Relaxed crystal structures

Li3Ga4AsTe6 (R3), relaxed in r2SCAN:
{"group": "R3", "cell": {"a": 11.362, "c": 10.674}, "sites": [["Li", "9b", 0.7168, 0.1457, 0], ["Ga", "3a", 0, 0, 0.0244], ["Ga", "9b", 0.2348, 0.0485, 0.3223], ["As", "3a", 0, 0, 0.2569], ["Te", "9b", 0.2831, 0.8588, 0.236], ["Te", "9b", 0.714, 0.1498, 0.2537]]}

Li3Ga4SbTe6 (R3), relaxed in r2SCAN:
{"group": "R3", "cell": {"a": 11.566, "c": 10.762}, "sites": [["Li", "9b", 0.7161, 0.1416, 0], ["Ga", "3a", 0, 0, 0.0165], ["Ga", "9b", 0.2459, 0.0511, 0.3323], ["Sb", "3a", 0, 0, 0.2631], ["Te", "9b", 0.2849, 0.8606, 0.2441], ["Te", "9b", 0.716, 0.1521, 0.2542]]}

NaLi2Ga4SbTe6 (P1), relaxed in r2SCAN:
{"group": "P1", "cell": {"a": 7.729, "b": 7.669, "c": 7.625, "alpha": 98.96, "beta": 99.51, "gamma": 98.99}, "sites": [["Na", "1a", 0.716, 0.426, 0.858], ["Li", "1a", 0.8613, 0.7104, 0.4336], ["Li", "1a", 0.4188, 0.8444, 0.7029], ["Ga", "1a", 0.0229, 0.0113, 0.0183], ["Ga", "1a", 0.5753, 0.1159, 0.2672], ["Ga", "1a", 0.2834, 0.5686, 0.1394], ["Ga", "1a", 0.1321, 0.265, 0.5688], ["Sb", "1a", 0.2675, 0.2524, 0.2598], ["Te", "1a", 0.5327, 0.8043, 0.3783], ["Te", "1a", 0.354, 0.5212, 0.8094], ["Te", "1a", 0.8199, 0.3625, 0.4962], ["Te", "1a", 0.9891, 0.6986, 0.1239], ["Te", "1a", 0.1031, 0.9625, 0.6916], ["Te", "1a", 0.6889, 0.0648, 0.9606]]}

NaLi5Ga8Sb2Te12 (P1), relaxed in r2SCAN:
{"group": "P1", "cell": {"a": 9.869, "b": 9.862, "c": 9.902, "alpha": 71.88, "beta": 72.18, "gamma": 72.31}, "sites": [["Na", "1a", 0.2912, 0.5717, 0.1435], ["Li", "1a", 0.1451, 0.2857, 0.5788], ["Li", "1a", 0.5789, 0.1351, 0.2855], ["Li", "1a", 0.7845, 0.0743, 0.6434], ["Li", "1a", 0.6466, 0.7864, 0.0706], ["Li", "1a", 0.0695, 0.6408, 0.7836], ["Ga", "1a", 0.0086, 0.0122, 0.0073], ["Ga", "1a", 0.5118, 0.5077, 0.5135], ["Ga", "1a", 0.9161, 0.3576, 0.2207], ["Ga", "1a", 0.217, 0.9248, 0.3638], ["Ga", "1a", 0.3623, 0.2135, 0.9186], ["Ga", "1a", 0.4179, 0.8639, 0.7126], ["Ga", "1a", 0.721, 0.4192, 0.8583], ["Ga", "1a", 0.8588, 0.7182, 0.4212], ["Sb", "1a", 0.1317, 0.132, 0.132], ["Sb", "1a", 0.6311, 0.6336, 0.6343], ["Te", "1a", 0.3362, 0.0534, 0.4805], ["Te", "1a", 0.4972, 0.3177, 0.041], ["Te", "1a", 0.0315, 0.476, 0.3505], ["Te", "1a", 0.8347, 0.543, 0.9858], ["Te", "1a", 0.9826, 0.8368, 0.5442], ["Te", "1a", 0.5434, 0.9801, 0.8349], ["Te", "1a", 0.9147, 0.1928, 0.7776], ["Te", "1a", 0.7833, 0.9095, 0.1894], ["Te", "1a", 0.1829, 0.7906, 0.8973], ["Te", "1a", 0.4215, 0.7018, 0.2886], ["Te", "1a", 0.2809, 0.4134, 0.6936], ["Te", "1a", 0.6859, 0.2783, 0.4136]]}

Ga16Al15Si2As31 (P1), relaxed in r2SCAN:
{"group": "P1", "cell": {"a": 11.33, "b": 11.335, "c": 11.341, "alpha": 90, "beta": 90.02, "gamma": 90.02}, "sites": [["Si", "1a", 0.0028, 0.0026, 0.0025], ["Si", "1a", 0.1215, 0.1223, 0.1223], ["Al", "1a", 0.499, -0.0001, -0.0001], ["Al", "1a", 0.0003, 0.4992, -0.0002], ["Al", "1a", 0.4996, 0.4996, 0.0005], ["Al", "1a", -0.0002, 0.2473, 0.2475], ["Al", "1a", 0.4984, 0.2503, 0.2503], ["Al", "1a", 0.0026, 0.7509, 0.2502], ["Al", "1a", 0.5001, 0.7499, 0.2499], ["Al", "1a", 0.2505, 0.25, 0.4988], ["Al", "1a", 0.7495, 0.25, 0.5005], ["Al", "1a", 0.25, 0.7499, 0.5002], ["Al", "1a", 0.7498, 0.7498, 0.4996], ["Al", "1a", 0.2503, 0.0026, 0.751], ["Al", "1a", 0.7502, -0.0019, 0.7501], ["Al", "1a", 0.2499, 0.5001, 0.7498], ["Al", "1a", 0.7498, 0.4995, 0.7499], ["Ga", "1a", 0.2448, 0.2446, 0.0022], ["Ga", "1a", 0.7509, 0.25, 0.0028], ["Ga", "1a", 0.2503, 0.7509, 0.0029], ["Ga", "1a", 0.7501, 0.7502, -0.002], ["Ga", "1a", 0.2447, 0.0021, 0.2447], ["Ga", "1a", 0.7508, 0.0027, 0.2501], ["Ga", "1a", 0.2506, 0.4986, 0.2501], ["Ga", "1a", 0.7494, 0.5004, 0.2499], ["Ga", "1a", 0.0003, -0.0003, 0.4991], ["Ga", "1a", 0.4996, 0.0007, 0.4996], ["Ga", "1a", 0.0006, 0.5, 0.4999], ["Ga", "1a", 0.4998, 0.4998, 0.4999], ["Ga", "1a", 0.0029, 0.2503, 0.7509], ["Ga", "1a", 0.5001, 0.2497, 0.75], ["Ga", "1a", -0.0019, 0.7501, 0.7502], ["Ga", "1a", 0.4996, 0.7498, 0.7498], ["As", "1a", 0.6241, 0.1251, 0.1252], ["As", "1a", 0.1251, 0.6243, 0.1253], ["As", "1a", 0.6255, 0.6259, 0.1248], ["As", "1a", 0.3737, 0.3735, 0.1235], ["As", "1a", 0.8748, 0.3762, 0.1262], ["As", "1a", 0.3757, 0.8752, 0.1264], ["As", "1a", 0.878, 0.878, 0.1212], ["As", "1a", 0.3735, 0.1236, 0.3735], ["As", "1a", 0.8746, 0.126, 0.3764], ["As", "1a", 0.375, 0.6249, 0.375], ["As", "1a", 0.875, 0.6259, 0.374], ["As", "1a", 0.1242, 0.3742, 0.3743], ["As", "1a", 0.6248, 0.3749, 0.375], ["As", "1a", 0.1265, 0.875, 0.3755], ["As", "1a", 0.6259, 0.8751, 0.3741], ["As", "1a", 0.1253, 0.1251, 0.6243], ["As", "1a", 0.6258, 0.1249, 0.626], ["As", "1a", 0.1251, 0.6259, 0.6259], ["As", "1a", 0.6249, 0.6248, 0.625], ["As", "1a", 0.375, 0.3749, 0.625], ["As", "1a", 0.8751, 0.3742, 0.6259], ["As", "1a", 0.3741, 0.8752, 0.6259], ["As", "1a", 0.875, 0.8749, 0.6243], ["As", "1a", 0.3756, 0.1263, 0.8752], ["As", "1a", 0.8781, 0.1214, 0.878], ["As", "1a", 0.374, 0.6258, 0.8752], ["As", "1a", 0.875, 0.6243, 0.8751], ["As", "1a", 0.1265, 0.3756, 0.8753], ["As", "1a", 0.6259, 0.374, 0.8753], ["As", "1a", 0.1213, 0.8778, 0.8779], ["As", "1a", 0.6244, 0.8751, 0.8749]]}

Ga18Al17Ge2As35 (P1), relaxed in r2SCAN:
{"group": "P1", "cell": {"a": 13.311, "b": 13.311, "c": 13.31, "alpha": 100.48, "beta": 100.49, "gamma": 129.51}, "sites": [["Ge", "1a", 0.0064, 0.0067, 0.0051], ["Ge", "1a", 0.2121, 0.2119, 0.1694], ["Ga", "1a", -0.0003, 0.333, 0.3333], ["Ga", "1a", 0.0005, 0.6662, 0.6665], ["Ga", "1a", 0.3333, -0.0004, 0.3332], ["Ga", "1a", 0.3332, 0.3334, 0.6663], ["Ga", "1a", 0.3335, 0.6677, -0.0007], ["Ga", "1a", 0.6661, 0, 0.6664], ["Ga", "1a", 0.6682, 0.3338, -0.0008], ["Ga", "1a", 0.666, 0.6662, 0.3342], ["Ga", "1a", 0.4158, 0.582, 0.4988], ["Ga", "1a", 0.4172, 0.9172, 0.833], ["Ga", "1a", 0.7499, 0.2503, 0.4997], ["Ga", "1a", 0.7482, 0.5821, 0.8315], ["Ga", "1a", 0.7516, 0.9169, 0.1687], ["Ga", "1a", 0.0846, 0.2525, 0.8349], ["Ga", "1a", 0.0833, 0.5845, 0.167], ["Ga", "1a", 0.083, 0.9154, 0.5004], ["Ga", "1a", 0.1671, 0.4998, 0.6667], ["Ga", "1a", 0.5006, 0.8333, 0.3333], ["Al", "1a", 0.4153, 0.2482, 0.1654], ["Al", "1a", 0.1646, 0.1648, 0.3319], ["Al", "1a", 0.1693, 0.8356, 0.0007], ["Al", "1a", 0.4997, 0.167, 0.6666], ["Al", "1a", 0.4996, 0.4994, 0.0002], ["Al", "1a", 0.8358, 0.1691, 0.0007], ["Al", "1a", 0.8336, 0.5009, 0.3334], ["Al", "1a", 0.831, 0.8309, 0.6656], ["Al", "1a", 0.2478, 0.415, 0.1652], ["Al", "1a", 0.2506, 0.7499, 0.5003], ["Al", "1a", 0.2522, 0.0845, 0.8348], ["Al", "1a", 0.5823, 0.4161, 0.4989], ["Al", "1a", 0.5822, 0.748, 0.8313], ["Al", "1a", 0.5843, 0.0831, 0.167], ["Al", "1a", 0.9177, 0.4173, 0.8332], ["Al", "1a", 0.9172, 0.7519, 0.1684], ["Al", "1a", 0.9153, 0.0827, 0.5004], ["As", "1a", 0.2084, 0.5413, 0.4999], ["As", "1a", 0.2086, 0.8751, 0.8333], ["As", "1a", 0.5415, 0.2085, 0.5], ["As", "1a", 0.5412, 0.5412, 0.8335], ["As", "1a", 0.5427, 0.875, 0.1661], ["As", "1a", 0.875, 0.2085, 0.8332], ["As", "1a", 0.8752, 0.543, 0.1662], ["As", "1a", 0.8753, 0.8753, 0.5006], ["As", "1a", 0.374, 0.3739, 0.4997], ["As", "1a", 0.3759, 0.7095, 0.8331], ["As", "1a", 0.3772, 0.0419, 0.1671], ["As", "1a", 0.7095, 0.3757, 0.8327], ["As", "1a", 0.708, 0.7078, 0.1671], ["As", "1a", 0.7079, 0.0421, 0.5003], ["As", "1a", 0.042, 0.3772, 0.1672], ["As", "1a", 0.0422, 0.7079, 0.5003], ["As", "1a", 0.0404, 0.0404, 0.8333], ["As", "1a", 0.4575, 0.6246, 0.3325], ["As", "1a", 0.4584, 0.959, 0.6666], ["As", "1a", 0.4608, 0.2924, 0.0001], ["As", "1a", 0.7914, 0.6241, 0.6658], ["As", "1a", 0.7916, 0.9573, -0.0009], ["As", "1a", 0.792, 0.2924, 0.3332], ["As", "1a", 0.1248, 0.6258, 0], ["As", "1a", 0.1253, 0.9582, 0.335], ["As", "1a", 0.1246, 0.2908, 0.667], ["As", "1a", 0.6249, 0.4578, 0.3327], ["As", "1a", 0.6241, 0.7912, 0.6657], ["As", "1a", 0.6259, 0.1247, 0], ["As", "1a", 0.9589, 0.4582, 0.6666], ["As", "1a", 0.9574, 0.792, -0.001], ["As", "1a", 0.9579, 0.1251, 0.3351], ["As", "1a", 0.2927, 0.4608, 0.0002], ["As", "1a", 0.2923, 0.7919, 0.3335], ["As", "1a", 0.2907, 0.1246, 0.6671]]}

NaLi5Ga7AlSb2Te12 (P1), relaxed in r2SCAN:
{"group": "P1", "cell": {"a": 9.87, "b": 9.864, "c": 9.903, "alpha": 71.85, "beta": 72.21, "gamma": 72.36}, "sites": [["Na", "1a", 0.2912, 0.5723, 0.1422], ["Li", "1a", 0.1451, 0.2856, 0.578], ["Li", "1a", 0.5788, 0.1361, 0.2854], ["Li", "1a", 0.785, 0.0734, 0.6436], ["Li", "1a", 0.6471, 0.7861, 0.0706], ["Li", "1a", 0.07, 0.6397, 0.7837], ["Ga", "1a", 0.0069, 0.0123, 0.0082], ["Ga", "1a", 0.5125, 0.5078, 0.5137], ["Ga", "1a", 0.9161, 0.3575, 0.2206], ["Ga", "1a", 0.2165, 0.9239, 0.3635], ["Ga", "1a", 0.3617, 0.214, 0.9193], ["Al", "1a", 0.415, 0.8675, 0.7135], ["Ga", "1a", 0.7211, 0.4194, 0.8574], ["Ga", "1a", 0.858, 0.7169, 0.422], ["Sb", "1a", 0.1312, 0.1316, 0.1322], ["Sb", "1a", 0.6298, 0.6346, 0.6352], ["Te", "1a", 0.3363, 0.0532, 0.4798], ["Te", "1a", 0.4973, 0.3182, 0.0407], ["Te", "1a", 0.032, 0.4763, 0.3497], ["Te", "1a", 0.8349, 0.5427, 0.9856], ["Te", "1a", 0.9826, 0.8358, 0.5444], ["Te", "1a", 0.5428, 0.9803, 0.8352], ["Te", "1a", 0.9146, 0.1928, 0.7776], ["Te", "1a", 0.7821, 0.9096, 0.1907], ["Te", "1a", 0.182, 0.7915, 0.8968], ["Te", "1a", 0.4215, 0.7014, 0.2885], ["Te", "1a", 0.2814, 0.4128, 0.6932], ["Te", "1a", 0.6861, 0.2783, 0.414]]}

NaLi5Ga7AlSb2Te12 (P1), relaxed in r2SCAN:
{"group": "P1", "cell": {"a": 15.333, "b": 7.622, "c": 7.598, "alpha": 99.18, "beta": 99.48, "gamma": 99.19}, "sites": [["Na", "1a", 0.3584, 0.4343, 0.8646], ["Li", "1a", 0.4286, 0.7208, 0.432], ["Li", "1a", 0.209, 0.8555, 0.7086], ["Li", "1a", 0.8577, 0.4266, 0.8584], ["Li", "1a", 0.932, 0.7163, 0.4327], ["Li", "1a", 0.7141, 0.8594, 0.7156], ["Ga", "1a", 0.0079, 0.0158, 0.0194], ["Al", "1a", 0.2899, 0.1256, 0.2766], ["Ga", "1a", 0.1345, 0.5715, 0.1371], ["Ga", "1a", 0.0642, 0.2772, 0.5741], ["Ga", "1a", 0.5133, 0.023, 0.0203], ["Ga", "1a", 0.7897, 0.1365, 0.2787], ["Ga", "1a", 0.6477, 0.5839, 0.144], ["Ga", "1a", 0.5717, 0.28, 0.5767], ["Sb", "1a", 0.1316, 0.258, 0.2636], ["Sb", "1a", 0.6351, 0.2672, 0.264], ["Te", "1a", 0.2608, 0.8108, 0.3796], ["Te", "1a", 0.1781, 0.5321, 0.8143], ["Te", "1a", 0.4129, 0.3755, 0.5053], ["Te", "1a", 0.498, 0.7086, 0.1243], ["Te", "1a", 0.0507, 0.9717, 0.6936], ["Te", "1a", 0.3446, 0.0737, 0.9676], ["Te", "1a", 0.7701, 0.8228, 0.3868], ["Te", "1a", 0.6913, 0.5292, 0.8191], ["Te", "1a", 0.9075, 0.38, 0.5256], ["Te", "1a", 0.9824, 0.6908, 0.1063], ["Te", "1a", 0.5529, 0.9719, 0.6928], ["Te", "1a", 0.8461, 0.1018, 0.9694]]}
